Relaxed structures: amorphous SiO2/HfO2 with an oxide layer of 50% Nd and 50% Ta

Each slab has the added oxide between SiO2 below and HfO2 above. Learned potentials melted, quenched and relaxed it. DFT then relaxed only its middle, for up to 12 steps.

A slab (Hf24Nd4O112Si24Ta4), relaxed in r2SCAN:
168
Lattice="10.5 0 0 0 10.5 0 0 0 30" pbc="T T F"
O 3.696 0.195 5.485
O 1.957 2.213 5.522
O 0.95 10.071 5.572
O 6.264 9.827 5.685
Si 2.177 0.62 5.945
O 9.173 5.46 5.949
O 7.103 7.134 5.858
O 8.821 9.131 5.868
O 6.562 4.452 5.953
O 1.336 4.87 6.039
O 0.394 7.495 6.2
Si 5.102 0.3 6.341
O 3.919 3.954 6.297
Si 7.304 8.705 6.313
Si 2.313 3.588 6.389
Si 7.601 5.665 6.395
Si 10.387 9.056 6.356
O 5.554 1.892 6.461
Si 0.138 5.901 6.55
Si 5.445 3.518 6.755
O 2.238 0.575 7.553
O 4.855 10.169 7.825
O 2.057 3.175 7.936
O 6.982 8.707 7.926
O 10.259 9.547 7.898
O 7.612 5.646 8.018
O 0.058 5.784 8.164
O 5.776 3.847 8.345
Si 1.889 1.726 8.621
O 4.657 7.613 8.731
Si 5.565 8.991 8.691
O 0.335 1.472 9.017
Si 6.919 4.729 9.149
Si 10.296 10.442 9.227
O 2.071 7.156 9.357
Si 0.728 6.219 9.563
O 3.007 1.479 9.761
Si 3.619 6.943 9.813
O 8.097 3.904 9.884
O 8.888 0.112 10.018
O 3.649 5.33 10.122
O 1.139 4.786 10.202
O 0.926 9.807 10.216
O 6.167 5.588 10.285
O 5.871 9.296 10.281
O 10.246 7.032 10.566
Si 2.485 4.639 11.057
O 4.043 7.709 11.218
Si 3.245 1.641 11.337
Si 8.481 3.623 11.447
O 8.366 2.034 11.638
O 2.768 3.155 11.629
Si 5.456 8.423 11.603
Si 8.803 0.367 11.672
O 4.794 1.525 11.834
Si 1.065 10.126 11.805
Si 6.249 5.638 11.901
O 8.92 8.999 11.901
Si 10.057 7.83 11.968
O 2.435 0.452 12.115
O 9.766 4.332 12.104
O 6.538 7.262 12.101
O 10.341 0.586 12.266
O 7.346 4.531 12.32
O 2.341 5.543 12.383
O 0.93 8.636 12.469
O 4.936 5.304 12.764
O 5.381 9.344 12.945
O 7.655 0.183 12.953
O 9.455 6.896 13.157
Ta 5.721 0.895 13.37
Si 3.508 5.554 13.504
Ta 9.424 4.932 14.006
O 6.617 2.316 14.102
Nd 7.929 8.514 14.111
O 9.548 3.062 14.348
O 3.343 6.922 14.317
O 4.34 0.706 14.582
O 3.285 4.425 14.635
Hf 8.43 1.567 14.819
O 7.888 5.311 15.04
O 0.316 5.473 15.02
O 6.211 7.378 15.026
O 9.62 10.258 15.053
Nd 4.337 8.74 15.17
O 6.868 10.485 15.386
Nd 3.396 2.542 15.893
O 1.684 0.906 15.983
O 1.66 8.473 16.042
Nd 2.174 5.984 16.211
Ta 0.605 9.996 16.213
Hf 6.243 5.729 16.266
O 8.318 2.155 16.629
O 5.245 3.81 16.823
O 4.673 6.82 16.991
Si 6.801 10.09 16.98
O 1.946 3.882 17.142
O 8.041 9.027 17.139
O 5.333 9.434 17.154
O 7.429 6.368 17.714
O 0.146 9.731 18.032
O 6.809 0.717 18.226
O 3.238 1.809 18.387
O 2.664 6.814 18.437
O 10.375 1.647 18.508
Hf 8.494 2.611 18.537
O 10.178 7.067 18.461
O 3.019 9.396 18.473
Hf 5.185 2.933 18.74
Ta 8.249 7.747 18.697
Hf 4.612 8.103 18.669
Hf 1.369 2.988 18.8
O 9.796 4.116 18.837
Hf 1.35 8.307 18.919
O 6.945 3.616 19.107
O 6.573 8.438 19.273
O 4.059 4.228 19.498
O 8.68 9.479 19.879
Hf 10.209 0.319 20.031
Hf 3.207 0.401 19.963
Hf 10.194 5.663 20.039
O 1.411 4.474 20.133
Hf 3.072 5.721 20.121
O 4.805 9.689 20.186
Hf 6.707 10.383 20.154
O 8.416 1.518 20.383
O 5.027 1.637 20.403
O 8.513 6.791 20.403
O 4.583 7.012 20.392
O 1.375 9.671 20.369
O 1.494 1.7 20.491
O 1.283 6.988 20.538
O 3.142 0.49 22.148
O 6.647 0.49 22.148
O 10.145 0.489 22.149
O 3.15 5.74 22.148
O 6.651 5.74 22.144
O 10.147 5.739 22.147
O 3.151 3.017 22.348
O 6.652 3.018 22.345
O 10.15 3.017 22.346
O 3.15 8.269 22.342
O 6.648 8.267 22.339
O 10.15 8.267 22.342
Hf 1.399 1.905 22.634
Hf 4.902 1.907 22.632
Hf 8.4 1.905 22.634
Hf 1.4 7.156 22.629
Hf 4.899 7.156 22.628
Hf 8.399 7.155 22.627
Hf 3.151 4.491 23.734
Hf 6.652 4.495 23.732
Hf 10.15 4.491 23.734
Hf 3.148 9.743 23.732
Hf 6.648 9.74 23.731
Hf 10.148 9.742 23.732
O 1.397 0.537 24.106
O 4.896 0.538 24.104
O 8.398 0.538 24.109
O 1.4 5.787 24.102
O 4.902 5.788 24.101
O 8.399 5.791 24.105
O 1.399 3.345 24.162
O 4.903 3.348 24.159
O 8.4 3.348 24.159
O 1.398 8.596 24.154
O 4.899 8.596 24.155
O 8.397 8.597 24.151

A slab (Hf24Nd4O112Si24Ta4), relaxed in r2SCAN:
168
Lattice="10.5 0 0 0 10.5 0 0 0 30" pbc="T T F"
O 6.327 1.685 5.547
O 8.274 3.358 5.465
O 5.627 4.313 5.781
O 10.084 5.055 5.875
O 4.597 10.316 5.907
O 1.891 0.118 6.006
Si 6.782 3.162 6.037
O 0.167 2.249 6.18
Si 9.652 3.538 6.321
O 1.067 7.062 6.327
O 9.02 7.674 6.347
O 9.786 10.264 6.306
O 7.184 9.766 6.409
Si 5.993 0.391 6.475
O 3.271 8.268 6.547
O 3.303 5.57 6.622
Si 3.222 9.884 6.627
Si 0.534 0.724 6.709
Si 10.114 6.482 6.685
Si 8.67 9.215 6.837
Si 4.653 4.762 7.046
Si 2.508 6.942 7.039
O 6.888 3.154 7.665
O 4.352 3.371 7.883
O 9.363 3.619 7.905
O 5.704 0.952 7.998
O 5.41 5.811 8.012
O 3.261 10.345 8.179
O 0.81 0.624 8.339
O 9.987 6.098 8.277
Si 5.638 2.513 8.472
O 8.748 9.251 8.459
O 2.224 7.022 8.632
Si 9.175 4.836 8.943
O 6.569 7.898 8.957
Si 2.168 0.381 9.228
O 7.698 5.417 9.207
Si 6.348 6.304 9.212
Si 7.726 8.801 9.623
O 5.716 2.806 10.043
O 1.876 9.322 10.012
Si 2.14 7.715 10.076
O 2.397 1.522 10.275
O 9.83 4.628 10.409
O 6.964 10 10.425
O 8.615 7.948 10.697
O 5.95 6.371 10.805
O 1.157 6.596 10.836
O 3.535 7.435 10.874
O 4.113 4.743 11.001
O 1.69 3.89 11.099
Si 0.654 5.114 11.203
Si 5.028 3.438 11.379
Si 4.464 6.262 11.473
Si 7.215 0.001 11.943
O 7.145 1.592 12.097
Ta 2.155 2.33 12.112
O 4.079 2.331 12.057
Si 9.168 8.443 12.137
O 0.291 8.589 12.159
O 8.703 9.996 12.316
O 6.135 3.942 12.47
O 1.758 0.473 12.618
O 0.159 2.488 12.833
O 0.37 5.185 12.858
O 4.547 6.399 13.076
Si 1.123 9.589 13.115
O 6.233 9.804 13.064
O 8.568 7.548 13.329
O 8.573 4.127 13.486
Si 10.171 3.862 13.583
Ta 7.134 2.645 13.714
Nd 6.814 6 13.749
O 2.482 3.398 13.79
O 2.215 8.726 13.927
Nd 2.256 6.401 14.303
O 0.026 9.939 14.302
O 5.88 1.445 14.534
O 8.477 1.627 14.499
Si 5.848 10.341 14.557
Hf 10.358 1.339 14.975
O 4.416 9.812 14.989
O 0.152 3.451 15.114
O 6.57 3.978 15.127
O 0.109 6.712 15.303
O 1.892 1.105 15.465
Nd 9.216 8.472 15.581
O 7.135 7.181 15.732
O 6.806 9.675 15.73
Hf 2.3 3.133 15.796
Hf 2.723 9.713 15.811
O 4.734 5.734 16.006
O 4.211 2.758 16.254
O 2.113 5.164 16.276
O 2.555 7.757 16.34
Ta 5.408 4.115 16.646
O 9.998 0.63 16.747
Si 6.527 8.325 16.692
Hf 0.324 6.045 17.161
O 9.31 4.861 17.376
O 5.111 8.056 17.427
Hf 3.598 6.502 17.601
O 10.091 7.908 17.634
O 1.431 2.874 17.695
O 3.084 10.186 17.716
O 7.485 8.542 17.983
O 6.624 4.201 18.113
O 4.069 4.512 18.209
Hf 0.011 1.349 18.526
O 1.848 6.253 18.696
O 9.059 2.545 19.095
O 5.617 10.359 19.059
Hf 8.498 4.609 19.163
O 9.431 10.343 19.311
Ta 3.68 0.198 19.396
Hf 9.193 8.291 19.445
O 4.209 1.98 19.543
Hf 2.494 3.167 19.459
O 4.477 6.711 19.48
Hf 5.829 8.269 19.523
O 1.788 1.187 19.614
O 9.772 6.174 19.608
O 7.038 6.361 19.635
Hf 5.508 4.94 19.91
Nd 7.499 0.97 20.172
O 0.837 4.112 20.36
O 7.148 3.709 20.535
Hf 1.087 6.256 20.498
O 0.404 8.22 20.529
O 7.463 9.011 20.529
O 3.95 9.115 20.452
O 3.767 4.21 20.653
O 2.117 5.235 22.173
O 5.618 5.239 22.175
O 9.109 5.239 22.175
O 2.117 10.484 22.169
O 5.618 10.488 22.17
O 9.108 10.488 22.17
O 2.12 2.709 22.364
O 5.622 2.711 22.37
O 9.119 2.712 22.368
O 2.119 7.958 22.366
O 5.62 7.96 22.37
O 9.118 7.961 22.368
Hf 0.37 3.824 22.656
Hf 3.87 3.824 22.655
Hf 7.369 3.829 22.659
Hf 0.37 9.072 22.652
Hf 3.871 9.073 22.653
Hf 7.369 9.078 22.656
Hf 2.12 1.236 23.751
Hf 5.62 1.238 23.755
Hf 9.118 1.239 23.754
Hf 2.12 6.487 23.756
Hf 5.62 6.488 23.76
Hf 9.118 6.489 23.759
O 0.368 5.193 24.127
O 3.869 5.193 24.129
O 7.367 5.195 24.137
O 0.367 10.443 24.121
O 3.869 10.442 24.124
O 7.368 10.444 24.131
O 0.371 2.384 24.181
O 3.869 2.383 24.181
O 7.371 2.386 24.182
O 0.37 7.635 24.181
O 3.869 7.635 24.183
O 7.371 7.637 24.184

A slab (Hf24Nd4O112Si24Ta4), relaxed in r2SCAN:
168
Lattice="10.5 0 0 0 10.5 0 0 0 30" pbc="T T F"
O 10.432 10.447 5.303
O 2.629 0.649 5.404
O 0.204 5.222 5.401
O 7.85 9.579 5.426
O 2.8 4.302 5.521
O 0.784 2.546 5.582
O 5.471 4.987 5.633
O 8.093 5.905 5.592
O 6.049 7.687 5.785
O 9.876 7.841 5.755
O 5.212 10.276 5.8
Si 1.084 0.961 5.885
Si 1.238 4.073 5.982
Si 9.383 9.387 5.996
O 4.524 2.376 6.116
Si 6.55 6.152 6.099
Si 9.622 6.257 6.102
Si 4.257 4.004 6.216
Si 6.425 9.243 6.184
Si 4.026 0.804 6.272
O 1.032 0.646 7.472
O 1.184 4.244 7.594
O 9.28 9.691 7.601
O 6.723 6.075 7.694
O 9.85 6.064 7.72
O 3.598 0.367 7.806
O 4.113 4.438 7.773
O 6.734 9.429 7.786
Si 8.024 10.09 8.55
Si 2.177 0.593 8.595
O 7.815 1.216 8.64
Si 0.467 5.274 8.614
O 5.628 2.714 8.92
Si 7.371 6.536 9.132
Si 4.51 3.881 9.241
O 1.403 6.372 9.365
O 8.678 7.46 9.412
O 1.769 1.818 9.513
O 2.125 9.772 9.527
Si 6.658 1.745 9.691
O 0.327 4.147 9.829
O 7.845 5.172 9.913
O 6.232 7.383 9.883
O 3.111 3.761 10.025
O 7.927 9.75 10.109
Si 1.599 3.211 10.292
O 3.79 6.909 10.276
O 5.4 4.675 10.354
O 5.702 0.774 10.545
O 10.295 9.195 10.498
Si 8.848 8.527 10.658
O 7.344 2.725 10.846
Si 2.272 6.573 10.754
Si 6.896 4.302 10.852
Si 1.33 9.339 10.864
Si 5.085 7.534 10.977
O 1.808 7.946 11.489
O 4.845 9.047 11.484
O 1.266 2.777 11.815
Si 5.304 0.03 11.938
O 2.235 5.46 11.884
O 1.547 10.434 12.018
O 8.43 8.101 12.114
O 5.553 6.792 12.348
O 6.912 4.537 12.456
O 3.983 0.758 12.614
O 6.541 0.103 12.984
Si 2.554 0.23 13.233
O 9.414 3.739 13.287
Si 6.324 5.8 13.361
Ta 0.471 2.707 13.5
Nd 7.484 2.335 13.614
O 9.541 1.253 13.812
Nd 2.777 5.693 14.069
Nd 7.68 8.751 14.115
O 2.908 9.363 14.065
O 1.705 1.209 14.22
O 5.133 5.133 14.248
O 7.547 6.389 14.206
O 1.382 4.023 14.427
O 0.582 6.627 14.528
O 10.11 9.225 14.659
O 5.371 7.862 14.951
Nd 9.408 5.045 15.227
O 5.408 2.493 15.285
O 7.48 3.869 15.327
Ta 4.002 8.828 15.541
O 5.021 10.436 15.578
Hf 10.091 0.577 15.67
Ta 0.509 7.99 15.748
O 10.275 2.672 15.85
O 2.611 7.422 15.811
O 8.152 10.394 15.891
Hf 5.748 4.438 16.087
Si 5.086 1.343 16.333
O 9.224 7.262 16.356
O 3.63 5.017 16.49
O 1.158 9.992 16.601
O 3.628 1.578 17.024
O 6.546 5.773 17.457
O 3.652 8.963 17.541
O 6.167 1.158 17.573
O 1.229 4.427 17.593
O 0.975 7.581 17.615
O 9.476 1.197 17.684
O 9.014 4.426 17.744
Ta 10.395 3.032 17.81
O 6.661 8.695 17.81
Hf 3.06 3.474 17.904
O 5.24 3.532 17.903
Hf 7.89 10.475 17.89
Hf 2.827 6.626 17.951
Hf 7.997 7.135 18.022
Hf 2.384 0.17 18.157
O 1.555 2.007 18.314
O 9.061 8.959 18.568
O 4.601 7.099 18.914
O 3.432 5.069 19.047
Hf 5.178 8.989 19.152
O 4.146 0.193 19.334
Hf 5.476 5.177 19.301
O 9.493 6.508 19.339
Hf 0.244 8.154 19.384
Hf 5.479 1.945 19.497
O 9.933 3.046 19.72
O 1.392 9.891 19.709
O 6.81 0.037 19.787
O 3.778 2.825 19.816
O 6.915 3.541 19.833
Hf 8.802 4.596 19.839
O 1.8 6.893 19.777
O 7.123 6.437 19.908
O 5.492 8.59 21.194
O 0.187 4.982 21.392
O 5.444 5.278 21.4
O 0.252 8.347 21.481
O 2.808 8.478 21.544
O 0.411 1.378 21.608
O 5.62 1.512 21.601
O 2.885 5.016 21.603
O 2.825 1.36 21.689
Hf 1.985 3.224 21.831
Hf 1.778 6.678 21.849
Hf 6.812 10.173 21.837
O 8.08 4.716 21.893
Hf 1.696 10.174 21.913
Hf 7.021 6.543 22.02
O 8.056 8.568 22.064
O 8.131 1.084 22.489
Hf 6.932 3.021 22.979
Hf 4.295 8.451 22.958
Hf 9.659 4.902 23.077
Hf 4.415 5.152 23.112
Hf 9.717 8.243 23.115
Hf 4.347 1.264 23.211
Hf 9.892 1.565 23.21
O 3.571 3.228 23.281
O 0.655 3.228 23.356
O 0.465 6.654 23.419
O 3.152 6.769 23.447
O 5.643 6.98 23.394
O 5.59 9.988 23.407
O 8.525 6.594 23.538
O 3.041 10.111 23.52
O 0.063 10.139 23.563
O 8.742 3.174 23.919
O 6.103 4.507 23.898
O 5.873 1.955 24.218

A slab (Hf24Nd4O112Si24Ta4), relaxed in r2SCAN:
168
Lattice="10.5 0 0 0 10.5 0 0 0 30" pbc="T T F"
O 8.019 7.15 5.352
O 6.321 9.27 5.458
O 5.318 6.712 5.604
O 4.869 4.063 5.745
O 8.17 0.663 5.808
Si 6.573 7.713 5.931
O 5.598 1.404 5.98
O 0.346 6.641 6
Si 6.651 0.181 6.245
O 3.066 2.214 6.158
Si 4.449 5.534 6.345
O 2.818 5.676 6.251
O 0.367 1.914 6.396
Si 9.285 6.987 6.391
Si 4.62 2.615 6.478
O 8.524 3.012 6.577
Si 9.27 1.555 6.673
O 1.88 10.378 6.723
Si 1.857 1.486 6.955
Si 1.638 6.504 7.001
O 9.398 8.479 7.043
O 8.886 5.684 7.273
O 2.342 7.92 7.321
O 6.735 7.722 7.55
Si 8.494 4.187 7.69
O 6.513 10.289 7.843
O 4.791 5.529 7.94
O 9.37 0.597 7.996
Si 1.972 9.331 7.956
O 4.869 2.918 8.079
Si 9.541 9.507 8.299
O 7.057 4.287 8.39
O 2.27 1.735 8.543
O 1.124 5.967 8.468
O 9.59 3.572 8.718
Si 5.484 4.293 8.735
Si 6.81 8.898 8.66
O 0.569 9.319 8.793
O 3.149 9.835 8.948
O 8.35 9.018 9.32
Si 2.757 0.735 9.702
O 5.825 8.725 9.912
Si 1.344 6.07 10.077
Si 10.069 3.815 10.263
O 5.253 4.196 10.309
O 4.071 1.269 10.429
O 0.999 4.532 10.419
O 2.887 6.326 10.57
O 0.294 7.078 10.709
O 1.597 0.544 10.819
O 8.887 4.681 10.994
O 10.338 2.579 11.267
Si 5.703 8.81 11.548
Si 5.333 3.997 11.906
Si 4.428 1.052 11.991
Si 3.538 6.542 12.044
O 4.405 7.936 12.038
O 5.546 10.374 12.036
Nd 9.251 7.822 12.065
O 6.981 8.131 12.21
Si 1.589 0.399 12.432
O 4.778 2.568 12.459
O 6.819 4.017 12.48
Si 8.346 4.511 12.539
O 4.647 5.365 12.481
O 0.829 9.475 12.722
O 3.162 0.496 12.852
Si 0.167 2.936 12.869
O 8.39 5.985 13.159
O 2.494 6.507 13.223
O 0.776 1.495 13.303
O 9.166 3.371 13.36
O 1.149 4.129 13.353
O 0.201 7.366 14.037
Nd 6.356 6.735 14.344
Si 0.437 8.98 14.256
O 9.399 9.437 14.473
Ta 1.177 5.766 14.564
O 6.724 8.966 15.049
O 1.575 9.486 15.212
O 10.284 5.01 15.554
O 6.801 4.67 15.685
O 8.236 6.878 15.816
O 2.161 6.422 15.944
O 4.922 6.604 16.132
Ta 8.402 8.662 16.069
O 3.205 0.632 16.642
Nd 5.36 10.087 16.697
Hf 8.694 4.809 16.782
O 0.184 1.088 16.957
Ta 1.553 10.332 16.988
O 3.693 4.458 17.126
Ta 5.523 4.925 17.12
O 10.048 8.614 17.101
O 8.644 3.014 17.621
Hf 3.318 7.008 17.592
O 7.321 9.056 17.568
O 1.98 8.631 17.892
O 5.8 3.241 18
O 4.799 8.474 18.05
O 7.215 5.693 18.109
O 9.67 5.645 18.347
Nd 3.428 2.445 18.447
O 5.42 0.84 18.649
O 4.899 6.11 18.74
O 1.688 0.714 18.816
O 1.853 6.274 18.812
Hf 0.096 7.462 18.752
Hf 10.318 2 18.913
O 8.592 0.666 18.973
Hf 6.609 7.637 18.987
Hf 7.234 2.326 19.223
O 1.241 3.408 19.167
O 8.653 7.84 19.448
O 9.079 3.29 19.997
O 3.585 3.833 20.218
Hf 8.566 5.209 20.192
O 0.215 8.945 20.174
O 6.71 9.133 20.335
O 6.76 3.945 20.353
Hf 1.826 5.002 20.367
O 3.523 9.102 20.395
Hf 8.769 9.832 20.405
Hf 5.072 10.37 20.412
Hf 5.076 5.066 20.51
Hf 1.877 10.13 20.495
O 10.43 0.96 20.785
O 3.422 1.131 20.837
O 10.447 6.052 20.768
O 6.816 6.431 20.769
O 6.814 1.202 20.88
O 3.391 6.239 20.967
O 1.652 5.16 22.504
O 5.147 5.161 22.506
O 8.657 5.163 22.506
O 1.647 10.411 22.499
O 5.157 10.412 22.5
O 8.652 10.413 22.499
O 1.656 2.439 22.687
O 5.151 2.44 22.692
O 8.653 2.439 22.692
O 1.653 7.685 22.697
O 5.152 7.687 22.694
O 8.65 7.688 22.695
Hf 3.402 1.321 22.978
Hf 6.902 1.322 22.98
Hf 10.404 1.32 22.979
Hf 3.402 6.568 22.989
Hf 6.901 6.572 22.986
Hf 10.402 6.569 22.989
Hf 1.655 3.904 24.085
Hf 5.151 3.904 24.087
Hf 8.655 3.904 24.085
Hf 1.652 9.155 24.083
Hf 5.153 9.156 24.083
Hf 8.652 9.159 24.084
O 3.4 10.445 24.446
O 3.402 2.751 24.512
O 6.902 2.758 24.508
O 10.406 2.755 24.506
O 3.398 5.195 24.463
O 6.902 5.198 24.457
O 10.407 5.197 24.463
O 3.404 8.005 24.515
O 6.901 8.008 24.512
O 10.4 8.007 24.512
O 10.401 10.449 24.454
O 6.904 10.451 24.455

A slab (Hf24Nd4O112Si24Ta4), relaxed in r2SCAN:
168
Lattice="10.5 0 0 0 10.5 0 0 0 30" pbc="T T F"
O 5.676 0.878 5.364
O 5.989 3.707 5.496
O 4.788 8.552 5.58
O 7.83 5.786 5.771
O 5.156 6.067 6.126
Si 5.959 2.256 6.246
O -0.001 6.681 6.218
Si 5.198 10.013 6.183
Si 6.423 5.077 6.272
O 2.629 6.923 6.258
Si 4.192 7.309 6.486
O 2.158 2.069 6.64
O 1.403 4.589 6.635
Si 8.938 6.659 6.626
O 8.448 8.192 6.619
O 8.978 0.225 6.854
O 7.445 2.252 6.869
O 3.774 10.405 6.852
Si 1.363 6.176 6.958
O 10.113 2.678 7.162
O 6.44 9.789 7.204
O 4.737 2.256 7.346
Si 1.163 3.161 7.322
Si 3.377 1.341 7.436
Si 8.029 9.513 7.412
Si 8.837 1.728 7.466
O 6.666 4.734 7.866
O 8.926 6.031 8.136
O 4.245 7.67 8.083
O 1.363 6.406 8.586
O 6.693 7.176 8.707
Si 7.486 5.762 8.82
O 2.813 1.052 8.933
O 1.645 3.34 8.877
O 8.263 9.516 9.022
O 8.643 1.626 9.074
Si 5.213 7.354 9.324
Si 2.563 2.402 9.824
O 4.648 5.894 9.766
Si 8.476 0.295 10.043
O 3.834 3.359 10.084
Si 1.258 6.528 10.172
O 7.827 5.381 10.349
O 2.043 7.912 10.578
O 5.352 8.32 10.628
Si 3.763 4.882 10.658
O 10.219 6.567 10.748
O 2.175 5.335 10.788
O 7.286 0.702 11.055
O 9.68 10.339 11.063
O 1.925 1.923 11.22
Si 8.701 6.341 11.35
O 7.776 7.686 11.589
Si 6.248 8.178 12.008
O 4.39 4.872 12.101
Si 2.188 8.508 12.069
O 2.782 10.024 12.104
O 5.314 1.682 12.412
Si 2.096 0.956 12.493
Si 6.669 0.741 12.556
O 0.624 8.636 12.593
Si 10.123 9.957 12.585
O 8.915 5.606 12.76
O 6.311 9.633 12.821
O 0.614 0.678 13.082
O 5.535 7.251 13.105
O 2.776 7.45 13.131
O 2.963 1.741 13.636
Si 4.545 2.208 13.749
O 7.56 1.364 13.773
Hf 4.026 5.802 13.783
O 9.13 9.602 13.762
O 7.357 4.057 14.298
Si 8.286 5.4 14.271
O 4.441 3.707 14.366
O 2.237 5.272 14.536
Nd 0.812 7.012 14.585
O 7.658 6.729 14.834
O 5.348 1.451 14.94
O 9.729 5.188 15.078
Nd 6.133 8.354 15.285
Ta 6.946 2.52 15.384
O 4.654 6.548 15.574
O 3.848 9.615 15.748
Nd 2.385 3.286 15.837
Nd 9.611 10.439 15.815
O 1.286 1.095 15.898
O 0.977 8.973 16.267
O 8.273 1.737 16.477
O 7.976 9.005 16.584
O 0.677 6.395 16.746
Ta 2.551 10.417 16.706
O 8.057 4.271 16.789
O 5.99 2.674 17.043
Ta 9.73 5.113 17.094
O 3.41 1.6 17.319
O 0.503 3.659 17.252
O 3.889 4.48 17.297
Ta 4.397 6.31 17.494
O 6.123 7.19 17.646
O 2.877 7.311 17.612
Hf 0.888 7.87 18.145
O 9.304 6.659 18.303
Hf 7.691 2.915 18.358
Hf 7.673 8.332 18.432
O 2.17 9.685 18.502
Hf 4.531 2.834 18.64
O 9.719 9.223 18.713
O 6.245 9.647 18.708
O 6.151 4.373 18.822
O 9.36 4.265 18.961
O 9.244 1.714 19.161
O 2.493 3.625 19.2
Hf 0.541 2.987 19.286
O 6.362 1.93 19.502
O 4.25 6.3 19.571
O 1.072 6.561 19.752
O 4.016 1.28 19.917
O 1.017 1.307 20.196
O 7.604 6.898 20.188
Hf 9.716 0.028 20.272
Hf 5.876 0.146 20.307
Hf 2.603 5.273 20.354
Hf 6.043 5.512 20.396
Hf 9.3 5.743 20.354
Hf 2.58 10.444 20.37
O 7.848 9.824 20.786
O 4.388 4.204 20.898
O 0.651 4.261 20.856
O 7.821 4.415 20.905
O 0.817 9.379 20.899
O 4.284 9.421 20.89
O 2.552 0.196 22.495
O 6.052 0.199 22.496
O 9.545 0.201 22.497
O 2.553 5.446 22.495
O 6.051 5.449 22.494
O 9.544 5.449 22.495
O 2.557 2.92 22.687
O 6.057 2.922 22.692
O 9.556 2.924 22.692
O 2.558 8.17 22.688
O 6.058 8.173 22.693
O 9.555 8.174 22.692
Hf 0.807 4.036 22.979
Hf 4.307 4.037 22.979
Hf 7.805 4.04 22.982
Hf 0.807 9.286 22.98
Hf 4.308 9.287 22.98
Hf 7.806 9.29 22.984
Hf 2.557 1.45 24.079
Hf 6.057 1.452 24.082
Hf 9.556 1.454 24.081
Hf 2.557 6.7 24.078
Hf 6.057 6.7 24.081
Hf 9.556 6.703 24.08
O 0.803 0.157 24.449
O 0.803 5.407 24.447
O 4.307 0.157 24.452
O 7.802 0.16 24.456
O 0.809 2.598 24.506
O 4.305 2.599 24.506
O 7.808 2.602 24.508
O 4.306 5.406 24.451
O 7.802 5.41 24.454
O 0.809 7.848 24.505
O 4.306 7.848 24.506
O 7.808 7.851 24.508
